Relaxed point defects in TaRhO4 (I41md)

Each is one defect in a periodic cell, named by the atoms that it adds and removes. Nearby atoms may have rearranged, and its site needn't be the most stable one. Unless it was free, the lattice is the bulk crystal's, which may come from another functional.

Ta in place of one O atom (O63Rh16Ta17, charge +2, atomic moments summing to 0.8 μB), loosely relaxed in r2SCAN:
96
Lattice="6.681 -6.681 6.0312 6.681 6.681 6.0312 -6.681 -6.681 6.0312" pbc="T T T"
O 1.365 0 1.403
O 0.006 -2.227 3.042
Rh 0.142 -0.088 2.986
Ta -3.312 -3.355 3.089
Ta 3.324 -3.343 3.051
O 3.349 -1.321 3.051
O 3.347 1.3 3.065
Ta 3.366 3.297 3.171
O 4.679 -3.38 4.44
O -1.972 -3.393 4.477
O 2.037 -3.355 4.502
O 4.707 3.33 4.5
Rh 0.023 -3.427 4.593
O 1.373 -0.041 4.606
Ta 3.375 -0.034 4.608
O 3.327 -5.37 5.956
O -3.339 -5.329 5.981
Rh -3.337 -3.368 6.006
Rh 3.383 -3.388 6.023
O 6.584 -2.005 6.032
O 3.413 -1.371 5.984
O 3.335 1.354 5.961
O -0.078 -1.954 6.063
Ta 6.627 0.03 6.146
O 6.696 1.99 6.08
O 6.624 4.736 6.119
Ta 0.028 -6.756 6.158
O 0.012 -4.731 6.163
Rh -3.334 -6.687 7.528
O -1.357 -6.656 7.487
O 1.379 -6.697 7.502
Rh 3.334 -6.691 7.524
O 5.384 -6.422 7.53
Ta -0.136 -3.318 7.492
O 1.964 -3.302 7.477
Ta 6.862 -3.228 7.534
O 1.334 0.018 7.475
Rh 3.33 0.03 7.517
O 5.301 0.036 7.496
O 8.042 -0.031 7.455
O -2.076 -3.361 7.567
O 4.639 3.336 7.554
Ta 6.671 3.361 7.557
O 4.7 -3.521 7.716
O 6.694 -1.931 8.91
O -0.027 -8.649 8.97
Rh -0.008 -6.643 9.025
O 0.021 -4.604 8.997
Ta 3.03 -3.152 9.02
O 0.023 -2.05 9.001
Rh 0.004 -0.02 9.046
Rh 6.691 0.042 9.026
O 6.711 2.017 9.008
O 3.388 -7.982 9.115
O 3.272 -5.331 9.09
Ta 5.323 -4.977 9.096
O 10.043 -1.351 9.087
O 3.333 -1.28 9.067
O 3.348 1.31 9.099
O 9.987 1.308 9.073
O 4.609 -3.466 10.378
Rh 6.646 -3.291 10.4
Rh -0.014 -10.016 10.511
O 1.993 -9.994 10.466
O 5.315 -6.493 10.539
O 8.633 -3.328 10.453
O 1.272 -6.704 10.593
O -1.299 -6.644 10.587
Rh -0.014 -3.329 10.584
O 1.986 -3.302 10.558
O 1.377 -0.022 10.59
O 5.404 0.006 10.591
O 7.982 -0.018 10.589
Ta 9.981 -0.018 10.585
Ta 3.189 -6.773 10.692
Ta 3.446 0.034 10.672
O 3.361 -8.071 12.025
O 3.305 -5.357 11.997
O 6.683 -4.615 12.043
O 3.4 -1.369 11.982
O 10.025 -1.341 12.005
Ta 0.064 0.057 12.001
O 0.046 -11.314 12.063
Ta 6.716 -6.595 12.125
Rh 3.358 -3.371 12.063
Rh 10 -3.337 12.059
O 6.689 -2.003 12.211
O 5.356 -6.656 13.513
O 2.077 -10.078 13.623
Rh 3.353 -6.696 13.57
O 4.67 -3.393 13.621
O 2.03 -3.307 13.582
O 8.718 -3.346 13.632
Ta 6.692 -3.335 13.652
O 6.701 -4.712 15.017
O 5.343 -6.679 16.627

Ta in place of one O atom (O63Rh16Ta17, charge +4, atomic moments summing to 1 μB), loosely relaxed in r2SCAN:
96
Lattice="6.681 -6.681 6.0312 6.681 6.681 6.0312 -6.681 -6.681 6.0312" pbc="T T T"
O 1.379 0.016 1.43
Ta 3.347 -3.34 3.048
Rh 0.231 -0.078 3.014
Ta -3.322 -3.363 3.089
O -0.053 -2.102 3.062
O 3.362 -1.317 3.053
O 3.318 1.294 3.061
Ta 3.346 3.285 3.158
O -1.976 -3.392 4.48
O 4.683 -3.384 4.452
O 2.046 -3.338 4.51
O 4.692 3.342 4.479
Rh 0.023 -3.397 4.582
O 1.387 -0.065 4.64
Ta 3.393 -0.043 4.621
O 3.328 -5.389 5.961
O -3.331 -5.333 5.987
Rh -3.345 -3.377 6.01
Rh 3.391 -3.407 6.028
O 3.443 -1.384 5.989
O 3.35 1.357 5.961
Ta 0.028 -6.75 6.149
O 0.02 -4.718 6.128
O 6.719 -4.652 6.096
O -0.074 -1.986 6.064
Ta 0.038 0.033 6.149
Ta 6.63 0.177 6.122
O 6.689 2.092 6.071
O 6.624 4.728 6.123
Ta 6.834 -3.101 7.355
O 8.027 -0.017 7.444
Rh -3.328 -6.693 7.53
O -1.351 -6.672 7.481
O 1.389 -6.723 7.49
Rh 3.34 -6.698 7.534
Ta -0.142 -3.35 7.529
O 1.974 -3.323 7.493
O 1.353 0.012 7.49
Rh 3.349 0.03 7.513
O 5.317 0.046 7.479
O 5.436 -6.41 7.58
O -2.081 -3.377 7.571
O 4.647 3.348 7.561
Ta 6.663 3.378 7.638
O 4.766 -3.596 7.731
O 6.671 -2.009 8.907
O -0.021 -8.687 8.965
Rh 0.001 -6.668 9.018
O 0.018 -4.632 8.992
Ta 3.021 -3.125 9.034
O 0.022 -2.017 8.969
Rh 0.007 0 9.049
Rh 6.688 0.009 9.019
O 6.709 1.994 8.995
O 3.376 -7.983 9.129
O 3.262 -5.332 9.109
Ta 5.258 -5.031 9.136
O 10.033 -1.359 9.088
O 3.358 -1.275 9.062
O 3.356 1.307 9.096
O 9.979 1.313 9.076
O 4.606 -3.515 10.387
Rh 6.65 -3.382 10.385
Rh -0.007 -10.021 10.517
O 1.991 -10.008 10.473
O 5.312 -6.489 10.535
O 8.627 -3.347 10.462
O 1.266 -6.673 10.588
O -1.288 -6.613 10.575
Rh -0.029 -3.294 10.557
O 1.969 -3.276 10.554
O 1.381 -0.005 10.597
O 5.412 -0.007 10.585
O 7.975 -0.04 10.576
Ta 9.956 -0.025 10.572
Ta 3.168 -6.801 10.718
Ta 3.464 0.04 10.677
O -0.051 -8.581 11.986
O 3.346 -8.085 12.048
O 3.288 -5.362 12.003
O 6.69 -4.659 12.036
O 3.397 -1.371 11.98
O 10.036 -1.333 12.013
Ta 0.052 0.012 11.97
Rh 3.342 -3.371 12.072
Rh 10.003 -3.335 12.059
O 6.665 -2.019 12.163
O 5.34 -6.664 13.525
O 2.027 -10.033 13.605
Rh 3.338 -6.699 13.579
O 4.665 -3.403 13.61
O 2.011 -3.285 13.603
Ta 6.699 -3.341 13.598
O 8.72 -3.349 13.623
O 6.696 -4.687 15.022
O 5.344 -6.664 16.632

Ta in place of one Rh atom (O64Rh15Ta17, charge +2), loosely relaxed in r2SCAN:
96
Lattice="6.681 -6.681 6.0312 6.681 6.681 6.0312 -6.681 -6.681 6.0312" pbc="T T T"
O 1.278 0.002 1.498
O 0.002 -1.989 2.984
Ta 3.342 -3.337 3.077
O 3.317 -1.311 3.051
O 3.316 1.313 3.051
Ta 3.339 3.339 3.077
O 4.687 -3.341 4.45
O 4.687 3.344 4.448
Rh 0.001 -3.359 4.528
O -1.993 -3.348 4.459
O 1.995 -3.35 4.459
O 1.284 0.002 4.512
Ta 3.392 0.001 4.588
O -3.333 -5.338 5.95
O 3.337 -5.338 5.95
Rh -3.338 -3.346 6.017
Rh 3.341 -3.346 6.016
O 3.333 -1.348 5.951
O 3.335 1.349 5.952
O 0.001 -4.666 6.082
O 6.682 -4.691 6.07
O 0.002 -2.009 6.062
O 6.683 -2.014 6.067
Ta 6.683 0.008 6.112
O 6.682 2.024 6.067
O 6.683 4.69 6.069
Ta 0.001 -6.679 6.154
Ta 0.002 -0.001 6.159
Rh -3.353 -6.68 7.514
O -1.379 -6.68 7.478
O 1.381 -6.679 7.478
Rh 3.355 -6.68 7.515
O 5.405 -6.681 7.529
O 1.353 0.001 7.492
Rh 3.345 0.001 7.523
O 5.324 0.001 7.453
O 8.041 0.002 7.454
O 4.677 -3.351 7.57
O -2.021 -3.335 7.577
Ta 0.001 -3.336 7.602
O 2.024 -3.336 7.577
Ta 6.682 -3.301 7.558
Ta 6.682 3.309 7.57
O 4.678 3.355 7.572
O 0.002 -8.68 8.98
Rh 0.001 -6.681 9.024
Ta 6.681 -6.674 9.009
O 0.001 -4.683 8.979
O 6.681 -4.684 9.013
O 0.002 -1.991 8.988
O 6.683 -2.005 8.98
Rh 6.683 -0.001 9.016
O 6.682 2 8.977
Ta 3.342 -10.018 9.108
O 3.366 -7.993 9.082
O 3.369 -5.367 9.082
Ta 3.345 -3.343 9.108
O 3.364 -1.316 9.076
O 10.001 -1.316 9.076
O 3.363 1.317 9.076
O 10.003 1.317 9.077
Rh 0.001 -10.027 10.54
O 1.997 -10.023 10.481
O 5.398 -6.68 10.542
Rh 0.001 -3.332 10.538
O 1.997 -3.338 10.479
O 4.688 -3.33 10.492
O 8.677 -3.331 10.492
O -1.302 -6.68 10.579
O 1.304 -6.679 10.579
Ta 3.292 -6.68 10.62
Rh 6.682 -3.321 10.562
O 1.369 0.001 10.585
Ta 3.443 0.001 10.601
O 5.413 -0.001 10.588
O 7.952 0 10.588
Ta 9.923 0.001 10.602
Ta 0.002 -0.002 11.937
O 3.35 -8.029 11.982
O 3.349 -5.332 11.983
Rh 3.341 -3.332 12.048
Rh 10.024 -3.332 12.048
O 3.346 -1.341 11.981
O 10.018 -1.341 11.982
O 6.682 -4.674 12.096
O 6.683 -2.011 12.115
O 5.331 -6.682 13.523
O 2.006 -10.033 13.601
Rh 3.339 -6.68 13.554
O 2.006 -3.327 13.603
O 4.66 -3.344 13.607
Ta 6.682 -3.343 13.63
O 8.705 -3.345 13.607
O 6.682 -4.684 15.02
Rh 6.682 -6.678 15.079
O 5.315 -6.68 16.617
